Relaxed structures from a DFT study of Al on Cu's site at the top of the slip by 1/2[1-10] on (110) in Cu (Fm-3m)

They can include metastable forms and reference structures, such as a clean host or a free molecule. Learned potentials proposed many of the starting structures, and made any amorphous part.

A guest at one site (AlCu135), relaxed in r2SCAN with the slip held:
136
Lattice="5.0568 -7.1514 0 5.0568 7.1514 0 0 -1.7878 21.5596" pbc="T T T"
Cu 3.794 -5.363 0.712
Cu 6.32 -5.363 0.712
Cu 1.264 -1.788 0.714
Cu 3.792 -1.787 0.712
Cu 6.321 -1.787 0.712
Cu 8.85 -1.788 0.714
Cu 3.792 1.787 0.713
Cu 6.322 1.787 0.713
Cu 5.057 -7.151 1.976
Cu 2.529 -3.576 1.974
Cu 5.057 -3.576 1.974
Cu 7.584 -3.576 1.974
Cu 2.527 0 1.975
Cu 5.057 0.001 1.975
Cu 7.587 0 1.975
Cu 5.057 3.575 1.976
Cu 3.793 -5.363 3.24
Cu 6.321 -5.363 3.24
Cu 1.264 -1.789 3.241
Cu 3.792 -1.786 3.238
Cu 6.321 -1.786 3.238
Cu 8.849 -1.789 3.241
Cu 3.792 1.787 3.24
Cu 6.322 1.787 3.24
Cu 5.057 -7.152 4.5
Cu 2.529 -3.576 4.498
Cu 5.057 -3.574 4.495
Cu 7.584 -3.576 4.498
Cu 2.528 0 4.5
Cu 5.057 0.001 4.5
Cu 7.586 0 4.5
Cu 5.057 3.574 4.498
Cu 3.793 -5.365 5.768
Cu 6.321 -5.365 5.768
Cu 1.265 -1.787 5.768
Cu 3.793 -1.789 5.766
Cu 6.32 -1.789 5.766
Cu 8.849 -1.787 5.768
Cu 3.793 1.79 5.767
Cu 6.321 1.79 5.767
Cu 5.057 -7.152 7.019
Cu 2.529 -3.576 7.011
Cu 5.057 -3.586 7.006
Cu 7.585 -3.576 7.011
Cu 2.53 0 7.013
Cu 5.057 0.001 7.012
Cu 7.583 0 7.013
Cu 5.057 3.585 7.009
Cu 3.786 -5.368 8.332
Cu 6.327 -5.368 8.332
Cu 1.27 -1.784 8.332
Cu 3.799 -1.796 8.311
Cu 6.315 -1.796 8.311
Cu 8.843 -1.784 8.332
Cu 3.798 1.797 8.313
Cu 6.315 1.797 8.313
Al 5.057 -7.15 9.545
Cu 2.529 -3.575 9.477
Cu 5.057 -3.572 9.471
Cu 7.584 -3.575 9.477
Cu 2.576 0 9.48
Cu 5.057 0 9.476
Cu 7.537 0 9.48
Cu 5.057 3.571 9.475
Cu 5.057 -5.314 11.01
Cu 2.516 -1.792 10.974
Cu 5.057 -1.788 10.971
Cu 7.597 -1.792 10.974
Cu 2.517 1.792 10.974
Cu 5.057 1.787 10.974
Cu 7.596 1.792 10.974
Cu 5.057 5.316 11.011
Cu 1.254 0 12.124
Cu 3.79 -0.001 12.13
Cu 6.324 -0.001 12.13
Cu 8.859 0 12.124
Cu 3.786 -3.558 12.15
Cu 6.327 -3.558 12.15
Cu 3.787 3.558 12.152
Cu 6.327 3.558 12.152
Cu 2.521 -1.781 13.443
Cu 5.057 -1.78 13.445
Cu 7.593 -1.781 13.443
Cu 2.522 1.781 13.443
Cu 5.057 1.78 13.447
Cu 7.592 1.781 13.443
Cu 5.057 -5.355 13.46
Cu 5.057 5.356 13.46
Cu 3.79 -3.569 14.693
Cu 6.323 -3.569 14.693
Cu 1.262 0 14.69
Cu 3.79 0 14.689
Cu 6.324 0 14.689
Cu 8.852 0 14.69
Cu 3.791 3.569 14.695
Cu 6.322 3.569 14.695
Cu 5.057 -5.361 15.962
Cu 2.526 -1.786 15.959
Cu 5.057 -1.784 15.959
Cu 7.587 -1.786 15.959
Cu 2.527 1.786 15.959
Cu 5.057 1.783 15.961
Cu 7.587 1.786 15.959
Cu 5.057 5.361 15.963
Cu 3.792 -3.573 17.218
Cu 6.322 -3.573 17.218
Cu 1.263 0 17.218
Cu 3.791 0 17.22
Cu 6.323 0 17.22
Cu 8.851 0 17.218
Cu 3.792 3.574 17.22
Cu 6.321 3.574 17.22
Cu 5.057 -5.362 18.483
Cu 2.526 -1.788 18.482
Cu 5.057 -1.787 18.483
Cu 7.587 -1.788 18.482
Cu 2.527 1.787 18.482
Cu 5.057 1.787 18.484
Cu 7.587 1.787 18.482
Cu 5.057 5.363 18.485
Cu 3.792 -3.574 19.745
Cu 6.321 -3.574 19.745
Cu 1.264 0 19.746
Cu 3.792 0 19.746
Cu 6.322 0 19.746
Cu 8.85 0 19.746
Cu 3.793 3.575 19.748
Cu 6.321 3.575 19.748
Cu 5.057 -5.362 21.008
Cu 2.528 -1.788 21.009
Cu 5.057 -1.787 21.009
Cu 7.586 -1.788 21.009
Cu 2.528 1.788 21.008
Cu 5.057 1.787 21.01
Cu 7.586 1.788 21.008
Cu 5.057 5.363 21.01

A guest at one site (AlCu135), relaxed in r2SCAN with the slip held:
136
Lattice="5.0568 -7.1514 0 5.0568 7.1514 0 0 -1.7878 21.5596" pbc="T T T"
Cu 3.794 -5.363 0.71
Cu 6.321 -5.364 0.709
Cu 1.264 -1.79 0.712
Cu 3.793 -1.788 0.71
Cu 6.321 -1.786 0.709
Cu 8.849 -1.788 0.71
Cu 3.791 1.788 0.71
Cu 6.321 1.788 0.712
Cu 5.057 -7.152 1.974
Cu 2.53 -3.577 1.976
Cu 5.057 -3.575 1.973
Cu 7.585 -3.575 1.973
Cu 2.528 -0.001 1.974
Cu 5.056 0.001 1.975
Cu 7.586 0.001 1.975
Cu 5.055 3.574 1.976
Cu 3.795 -5.363 3.24
Cu 6.321 -5.364 3.234
Cu 1.264 -1.79 3.239
Cu 3.793 -1.788 3.238
Cu 6.321 -1.785 3.236
Cu 8.849 -1.788 3.238
Cu 3.791 1.788 3.24
Cu 6.321 1.788 3.24
Cu 5.058 -7.152 4.498
Cu 2.528 -3.577 4.501
Cu 5.058 -3.576 4.497
Cu 7.584 -3.576 4.497
Cu 2.528 0 4.498
Cu 5.057 0.002 4.5
Cu 7.585 0.002 4.5
Cu 5.057 3.575 4.501
Cu 3.789 -5.363 5.77
Cu 6.321 -5.364 5.764
Cu 1.264 -1.788 5.767
Cu 3.793 -1.788 5.762
Cu 6.321 -1.789 5.763
Cu 8.849 -1.788 5.762
Cu 3.796 1.788 5.77
Cu 6.321 1.788 5.774
Cu 5.052 -7.155 7.014
Cu 2.526 -3.571 7.016
Cu 5.052 -3.572 7.014
Cu 7.59 -3.572 7.014
Cu 2.533 -0.004 7.014
Cu 5.059 -0.004 7.015
Cu 7.583 -0.004 7.015
Cu 5.059 3.58 7.016
Cu 3.782 -5.363 8.336
Cu 1.264 -1.782 8.327
Cu 3.793 -1.788 8.313
Cu 6.321 -1.795 8.324
Cu 8.849 -1.788 8.313
Cu 3.803 1.788 8.336
Cu 6.321 1.788 8.321
Al 6.321 -5.363 8.37
Cu 5.031 -7.174 9.499
Cu 2.518 -3.569 9.482
Cu 5.031 -3.553 9.5
Cu 7.611 -3.553 9.5
Cu 2.554 -0.022 9.499
Cu 5.067 -0.007 9.48
Cu 7.574 -0.007 9.48
Cu 5.067 3.582 9.482
Cu 5.061 -5.364 10.972
Cu 2.526 -1.801 10.995
Cu 5.058 -1.774 10.994
Cu 7.584 -1.774 10.994
Cu 2.524 1.788 10.972
Cu 5.055 1.787 10.971
Cu 7.587 1.787 10.971
Cu 5.059 5.351 10.995
Cu 3.797 -3.58 12.135
Cu 6.321 -3.571 12.134
Cu 1.264 -0.004 12.135
Cu 3.788 0.004 12.136
Cu 6.321 0.01 12.144
Cu 8.854 0.004 12.136
Cu 3.788 3.572 12.135
Cu 6.321 3.565 12.144
Cu 5.059 -5.363 13.442
Cu 5.056 -1.784 13.45
Cu 7.586 -1.784 13.45
Cu 2.526 1.788 13.442
Cu 5.054 1.788 13.445
Cu 7.588 1.788 13.445
Cu 2.528 -1.792 13.451
Cu 5.057 5.36 13.451
Cu 3.794 -3.577 14.69
Cu 6.321 -3.575 14.688
Cu 1.264 -0.001 14.688
Cu 3.791 0.001 14.69
Cu 6.321 0.003 14.693
Cu 8.851 0.001 14.69
Cu 3.791 3.575 14.69
Cu 6.321 3.572 14.694
Cu 5.058 -5.363 15.957
Cu 2.528 -1.789 15.961
Cu 5.056 -1.787 15.959
Cu 7.586 -1.787 15.959
Cu 2.527 1.788 15.957
Cu 5.056 1.787 15.96
Cu 7.586 1.787 15.96
Cu 5.057 5.363 15.961
Cu 3.793 -3.576 17.217
Cu 6.321 -3.575 17.215
Cu 1.264 0 17.216
Cu 3.792 0 17.217
Cu 6.321 0.001 17.218
Cu 8.85 0 17.217
Cu 3.792 3.575 17.217
Cu 6.321 3.575 17.219
Cu 5.057 -5.363 18.481
Cu 2.528 -1.788 18.483
Cu 5.056 -1.787 18.482
Cu 7.586 -1.787 18.482
Cu 2.528 1.788 18.481
Cu 5.056 1.787 18.482
Cu 7.586 1.787 18.482
Cu 5.057 5.363 18.483
Cu 3.793 -3.576 19.744
Cu 6.321 -3.575 19.742
Cu 1.264 0 19.744
Cu 3.791 0 19.745
Cu 6.321 0 19.745
Cu 8.851 0 19.745
Cu 3.792 3.576 19.744
Cu 6.321 3.574 19.746
Cu 5.058 -5.363 21.007
Cu 2.528 -1.788 21.009
Cu 5.056 -1.787 21.008
Cu 7.586 -1.787 21.008
Cu 2.528 1.788 21.007
Cu 5.056 1.787 21.009
Cu 7.586 1.787 21.009
Cu 5.057 5.363 21.009

A guest at one site (AlCu135), relaxed in r2SCAN with the slip held:
136
Lattice="5.0568 -7.1514 0 5.0568 7.1514 0 0 -1.7878 21.5596" pbc="T T T"
Cu 3.793 -5.363 0.708
Cu 6.321 -5.363 0.708
Cu 1.264 -1.789 0.708
Cu 3.792 -1.786 0.71
Cu 6.322 -1.786 0.71
Cu 8.849 -1.789 0.708
Cu 3.791 1.786 0.711
Cu 6.322 1.786 0.711
Cu 5.057 -7.152 1.968
Cu 2.529 -3.576 1.972
Cu 5.057 -3.573 1.969
Cu 7.585 -3.576 1.972
Cu 2.526 0 1.974
Cu 5.057 0 1.976
Cu 7.587 0 1.974
Cu 5.057 3.573 1.972
Cu 3.794 -5.363 3.234
Cu 6.32 -5.363 3.234
Cu 1.263 -1.789 3.234
Cu 3.793 -1.787 3.24
Cu 6.321 -1.787 3.24
Cu 8.85 -1.789 3.234
Cu 3.792 1.788 3.241
Cu 6.321 1.788 3.241
Cu 5.057 -7.152 4.491
Cu 2.529 -3.576 4.495
Cu 5.057 -3.576 4.495
Cu 7.585 -3.576 4.495
Cu 2.532 0.001 4.499
Cu 5.057 0.001 4.506
Cu 7.582 0.001 4.499
Cu 5.057 3.575 4.497
Cu 3.785 -5.354 5.767
Cu 6.329 -5.354 5.767
Cu 1.272 -1.797 5.765
Cu 3.796 -1.795 5.771
Cu 6.318 -1.795 5.771
Cu 8.842 -1.797 5.765
Cu 3.796 1.795 5.773
Cu 6.318 1.795 5.773
Al 5.057 -7.151 7.032
Cu 2.528 -3.576 7.023
Cu 5.057 -3.579 7.02
Cu 7.585 -3.576 7.023
Cu 2.544 0 7.018
Cu 5.057 0 7.017
Cu 7.569 0 7.018
Cu 5.057 3.579 7.022
Cu 3.787 -5.356 8.347
Cu 6.327 -5.356 8.347
Cu 1.27 -1.795 8.344
Cu 3.795 -1.793 8.328
Cu 6.319 -1.793 8.328
Cu 8.843 -1.795 8.344
Cu 3.795 1.793 8.329
Cu 6.319 1.793 8.329
Cu 5.057 -7.151 9.518
Cu 2.528 -3.575 9.496
Cu 5.057 -3.569 9.492
Cu 7.586 -3.575 9.496
Cu 2.535 -0.001 9.489
Cu 5.057 0 9.48
Cu 7.578 -0.001 9.489
Cu 5.057 3.57 9.494
Cu 5.057 -5.352 10.986
Cu 2.527 -1.786 10.981
Cu 5.057 -1.781 10.98
Cu 7.587 -1.786 10.981
Cu 2.527 1.786 10.98
Cu 5.057 1.781 10.98
Cu 7.587 1.786 10.98
Cu 5.057 5.353 10.987
Cu 3.791 -3.571 12.137
Cu 6.322 -3.571 12.137
Cu 1.262 0 12.131
Cu 3.791 0 12.139
Cu 6.322 0 12.139
Cu 8.851 0 12.131
Cu 3.792 3.571 12.138
Cu 6.322 3.571 12.138
Cu 5.057 -5.362 13.444
Cu 2.526 -1.787 13.445
Cu 5.057 -1.786 13.445
Cu 7.587 -1.787 13.445
Cu 2.527 1.787 13.444
Cu 5.057 1.786 13.446
Cu 7.587 1.787 13.444
Cu 5.057 5.362 13.445
Cu 3.792 -3.575 14.688
Cu 6.322 -3.575 14.688
Cu 1.263 0 14.688
Cu 3.791 0 14.69
Cu 6.322 0 14.69
Cu 8.85 0 14.688
Cu 3.793 3.575 14.69
Cu 6.321 3.575 14.69
Cu 5.057 -5.363 15.955
Cu 2.527 -1.788 15.957
Cu 5.057 -1.787 15.956
Cu 7.586 -1.788 15.957
Cu 2.528 1.788 15.957
Cu 5.057 1.787 15.958
Cu 7.586 1.788 15.957
Cu 5.057 5.363 15.958
Cu 3.792 -3.575 17.215
Cu 6.322 -3.575 17.215
Cu 1.264 0 17.215
Cu 3.792 0 17.217
Cu 6.322 0 17.217
Cu 8.85 0 17.215
Cu 3.793 3.575 17.216
Cu 6.321 3.575 17.216
Cu 5.057 -5.362 18.478
Cu 2.527 -1.788 18.48
Cu 5.057 -1.787 18.48
Cu 7.587 -1.788 18.48
Cu 2.528 1.788 18.48
Cu 5.057 1.787 18.481
Cu 7.586 1.788 18.48
Cu 5.057 5.363 18.48
Cu 3.792 -3.575 19.743
Cu 6.321 -3.575 19.743
Cu 1.263 0 19.742
Cu 3.792 -0.001 19.744
Cu 6.322 -0.001 19.744
Cu 8.85 0 19.742
Cu 3.793 3.575 19.744
Cu 6.32 3.575 19.744
Cu 5.057 -5.362 21.005
Cu 2.527 -1.788 21.006
Cu 5.057 -1.787 21.007
Cu 7.586 -1.788 21.006
Cu 2.528 1.788 21.005
Cu 5.057 1.786 21.007
Cu 7.586 1.788 21.005
Cu 5.057 5.363 21.006

A guest at one site (AlCu135), relaxed in r2SCAN with the slip held:
136
Lattice="5.0568 -7.1514 0 5.0568 7.1514 0 0 -1.7878 21.5596" pbc="T T T"
Cu 3.778 -5.363 0.715
Al 6.321 -5.363 0.714
Cu 1.264 -1.788 0.716
Cu 3.793 -1.788 0.715
Cu 6.321 -1.788 0.713
Cu 8.849 -1.788 0.715
Cu 3.807 1.788 0.715
Cu 6.321 1.788 0.715
Cu 5.049 -7.16 1.988
Cu 2.526 -3.571 1.982
Cu 5.05 -3.566 1.989
Cu 7.592 -3.566 1.989
Cu 2.536 -0.009 1.988
Cu 5.06 -0.005 1.981
Cu 7.582 -0.005 1.981
Cu 5.059 3.58 1.982
Cu 6.321 1.787 3.245
Cu 3.789 -5.364 3.252
Cu 6.321 -5.363 3.263
Cu 1.264 -1.788 3.255
Cu 3.792 -1.788 3.255
Cu 6.321 -1.786 3.252
Cu 8.85 -1.788 3.255
Cu 3.796 1.787 3.252
Cu 5.058 -7.153 4.514
Cu 2.528 -3.576 4.509
Cu 5.058 -3.574 4.514
Cu 7.584 -3.574 4.514
Cu 2.527 -0.001 4.514
Cu 5.057 0 4.509
Cu 7.585 0 4.509
Cu 5.057 3.575 4.509
Cu 3.794 -5.364 5.78
Cu 6.321 -5.363 5.787
Cu 1.264 -1.79 5.784
Cu 3.792 -1.788 5.781
Cu 6.321 -1.785 5.782
Cu 8.85 -1.788 5.781
Cu 3.791 1.788 5.78
Cu 6.321 1.787 5.777
Cu 5.057 -7.152 7.026
Cu 2.529 -3.577 7.024
Cu 5.057 -3.575 7.025
Cu 7.585 -3.575 7.025
Cu 2.528 -0.001 7.026
Cu 5.055 0.001 7.024
Cu 7.586 0.001 7.024
Cu 5.056 3.574 7.024
Cu 3.793 -5.364 8.334
Cu 6.321 -5.364 8.336
Cu 1.264 -1.789 8.335
Cu 3.792 -1.788 8.335
Cu 6.321 -1.787 8.334
Cu 8.85 -1.788 8.335
Cu 3.792 1.788 8.334
Cu 6.321 1.788 8.332
Cu 5.057 -7.152 9.488
Cu 2.529 -3.576 9.487
Cu 5.057 -3.575 9.488
Cu 7.585 -3.575 9.488
Cu 2.528 0 9.488
Cu 5.056 0.001 9.487
Cu 7.586 0.001 9.487
Cu 5.056 3.575 9.487
Cu 5.057 -5.363 10.976
Cu 2.528 -1.789 10.976
Cu 5.056 -1.787 10.975
Cu 7.586 -1.787 10.975
Cu 2.529 1.788 10.976
Cu 5.056 1.788 10.976
Cu 7.586 1.788 10.976
Cu 5.057 5.363 10.976
Cu 3.793 -3.576 12.129
Cu 6.321 -3.575 12.128
Cu 1.264 0 12.127
Cu 3.792 0 12.129
Cu 6.321 0 12.13
Cu 8.85 0 12.129
Cu 3.792 3.576 12.129
Cu 6.321 3.575 12.13
Cu 5.058 -5.363 13.438
Cu 2.528 -1.788 13.439
Cu 5.056 -1.787 13.438
Cu 7.586 -1.787 13.438
Cu 2.528 1.788 13.438
Cu 5.056 1.787 13.439
Cu 7.586 1.787 13.439
Cu 5.057 5.363 13.439
Cu 3.793 -3.576 14.682
Cu 6.321 -3.574 14.681
Cu 1.264 0 14.68
Cu 3.792 0 14.682
Cu 6.321 0 14.683
Cu 8.85 0 14.682
Cu 3.792 3.575 14.682
Cu 6.321 3.574 14.683
Cu 5.057 -5.363 15.95
Cu 2.528 1.789 15.95
Cu 2.528 -1.789 15.95
Cu 5.056 -1.786 15.951
Cu 7.586 -1.786 15.951
Cu 5.055 1.786 15.952
Cu 7.586 1.786 15.952
Cu 5.057 5.363 15.95
Cu 3.793 -3.576 17.209
Cu 6.321 -3.573 17.206
Cu 1.264 0 17.202
Cu 3.791 0 17.21
Cu 6.321 0 17.212
Cu 8.851 0 17.21
Cu 3.792 3.576 17.209
Cu 6.321 3.573 17.208
Cu 5.058 -5.362 18.471
Cu 2.528 -1.79 18.471
Cu 5.057 -1.787 18.477
Cu 7.585 -1.787 18.477
Cu 2.527 1.789 18.471
Cu 5.056 1.788 18.477
Cu 7.586 1.788 18.477
Cu 5.058 5.362 18.471
Cu 3.793 -3.576 19.735
Cu 6.321 -3.575 19.736
Cu 1.264 -0.001 19.726
Cu 3.796 0.001 19.738
Cu 6.321 0.001 19.745
Cu 8.846 0.001 19.738
Cu 3.792 3.575 19.735
Cu 6.321 3.574 19.738
Cu 5.049 -5.354 21.001
Cu 2.536 -1.797 21
Cu 5.06 -1.792 21.007
Cu 7.582 -1.792 21.007
Cu 2.536 1.797 21.001
Cu 5.06 1.792 21.008
Cu 7.582 1.792 21.008
Cu 5.05 5.354 21

A guest at one site (AlCu135), relaxed in r2SCAN with the slip held:
136
Lattice="5.0568 -7.1514 0 5.0568 7.1514 0 0 -1.7878 21.5596" pbc="T T T"
Cu 3.785 -5.373 0.724
Cu 6.329 -5.373 0.724
Cu 1.261 -1.784 0.718
Cu 3.785 -1.778 0.725
Cu 6.328 -1.778 0.725
Cu 8.852 -1.784 0.718
Cu 3.796 1.783 0.716
Cu 6.318 1.783 0.716
Cu 5.057 -7.152 1.988
Cu 2.525 -3.576 1.986
Cu 5.057 -3.575 1.998
Cu 7.588 -3.576 1.986
Cu 2.528 0 1.989
Cu 5.057 0.002 1.987
Cu 7.585 0 1.989
Cu 5.057 3.575 1.979
Cu 1.264 -1.789 3.249
Cu 8.849 -1.789 3.249
Cu 3.792 1.788 3.249
Cu 6.321 1.788 3.249
Cu 3.793 -5.365 3.255
Cu 6.32 -5.365 3.255
Cu 3.793 -1.786 3.255
Cu 6.32 -1.786 3.255
Cu 5.057 -7.154 4.514
Cu 2.53 -3.576 4.51
Cu 5.057 -3.576 4.516
Cu 7.584 -3.576 4.51
Cu 2.528 0 4.511
Cu 5.057 0.003 4.512
Cu 7.586 0 4.511
Cu 5.057 3.575 4.508
Cu 3.793 -5.364 5.781
Cu 6.321 -5.364 5.781
Cu 1.265 -1.79 5.779
Cu 3.793 -1.787 5.78
Cu 6.321 -1.787 5.78
Cu 8.849 -1.79 5.779
Cu 3.791 1.789 5.778
Cu 6.322 1.789 5.778
Cu 5.057 -7.153 7.024
Cu 2.529 -3.576 7.024
Cu 5.057 -3.576 7.024
Cu 7.584 -3.576 7.024
Cu 2.528 0 7.024
Cu 5.057 0.002 7.023
Cu 7.586 0 7.024
Cu 5.057 3.575 7.023
Cu 3.793 -5.364 8.333
Cu 6.32 -5.364 8.333
Cu 1.265 -1.789 8.332
Cu 3.793 -1.788 8.332
Cu 6.321 -1.788 8.332
Cu 8.849 -1.789 8.332
Cu 3.792 1.788 8.331
Cu 6.322 1.788 8.331
Cu 5.057 -7.152 9.487
Cu 2.529 -3.576 9.486
Cu 5.057 -3.575 9.487
Cu 7.584 -3.576 9.486
Cu 2.528 0 9.486
Cu 5.057 0.001 9.486
Cu 7.586 0 9.486
Cu 5.057 3.575 9.486
Cu 5.057 -5.364 10.973
Cu 2.529 -1.788 10.974
Cu 5.057 -1.787 10.973
Cu 7.585 -1.788 10.974
Cu 2.528 1.788 10.974
Cu 5.057 1.788 10.974
Cu 7.586 1.788 10.974
Cu 5.057 5.362 10.975
Cu 3.793 -3.576 12.127
Cu 6.32 -3.576 12.127
Cu 1.264 0 12.128
Cu 3.792 0.001 12.128
Cu 6.321 0.001 12.128
Cu 8.85 0 12.128
Cu 3.792 3.575 12.129
Cu 6.322 3.575 12.129
Cu 5.057 -5.364 13.436
Cu 2.529 -1.788 13.436
Cu 5.057 -1.787 13.436
Cu 7.585 -1.788 13.436
Cu 2.528 1.788 13.436
Cu 5.057 1.788 13.437
Cu 7.586 1.788 13.436
Cu 5.057 5.362 13.437
Cu 3.793 -3.575 14.68
Cu 6.321 -3.575 14.68
Cu 1.264 -0.001 14.68
Cu 3.792 0.002 14.682
Cu 6.322 0.002 14.682
Cu 8.849 -0.001 14.68
Cu 3.791 3.574 14.682
Cu 6.322 3.574 14.682
Cu 5.057 -5.364 15.944
Cu 2.529 -1.788 15.949
Cu 5.057 -1.785 15.946
Cu 7.585 -1.788 15.949
Cu 5.057 5.361 15.948
Cu 2.527 1.788 15.95
Cu 5.057 1.788 15.952
Cu 7.587 1.788 15.95
Cu 3.793 -3.574 17.205
Cu 6.32 -3.574 17.205
Cu 1.264 -0.002 17.205
Cu 3.793 0.001 17.211
Cu 6.321 0.001 17.211
Cu 8.85 -0.002 17.205
Cu 3.792 3.575 17.211
Cu 6.321 3.575 17.211
Cu 5.057 -5.364 18.463
Cu 2.529 -1.788 18.471
Cu 5.057 -1.787 18.472
Cu 7.585 -1.788 18.471
Cu 2.531 1.788 18.474
Cu 5.057 1.788 18.481
Cu 7.582 1.788 18.474
Cu 5.057 5.362 18.473
Cu 3.785 -3.566 19.736
Cu 6.329 -3.566 19.736
Cu 1.271 -0.01 19.735
Cu 3.795 -0.004 19.743
Cu 6.318 -0.004 19.743
Cu 8.842 -0.01 19.735
Cu 3.796 3.58 19.744
Cu 6.318 3.58 19.744
Al 5.057 -5.364 21.01
Cu 2.528 -1.788 21.01
Cu 5.057 -1.788 21.009
Cu 7.585 -1.788 21.01
Cu 2.543 1.788 21.01
Cu 5.057 1.788 21.01
Cu 7.571 1.788 21.01
Cu 5.057 5.364 21.011
